Relaxed point defects in WSc6N8 (Fm-3m)

Each is one defect in a periodic cell, named by the atoms that it adds and removes. Nearby atoms may have rearranged, and its site needn't be the most stable one. Unless it was free, the lattice is the bulk crystal's, which may come from another functional.

One interstitial He atom (HeN8Sc6W), relaxed in r2SCAN with the lattice free:
16
Lattice="4.4764 0.0001 -4.4764 -4.4766 -4.4766 0 0 4.4766 -4.4766" pbc="T T T"
N -0.057 0.057 -6.85
N 2.187 2.29 -6.663
Sc -0.053 -2.173 -6.65
Sc 2.173 0.053 -6.65
W -0.013 -4.464 -4.464
N -0.057 -2.374 -4.419
Sc -2.268 -2.209 -4.424
Sc 2.173 -2.173 -4.424
N -2.505 0.059 -4.417
He -0.066 0.066 -4.411
N 2.374 0.057 -4.419
N -0.059 2.505 -4.417
Sc -2.268 -4.424 -2.209
N -2.289 -2.187 -2.187
Sc -0.053 -2.209 -2.209
N -0.059 0.059 -1.971
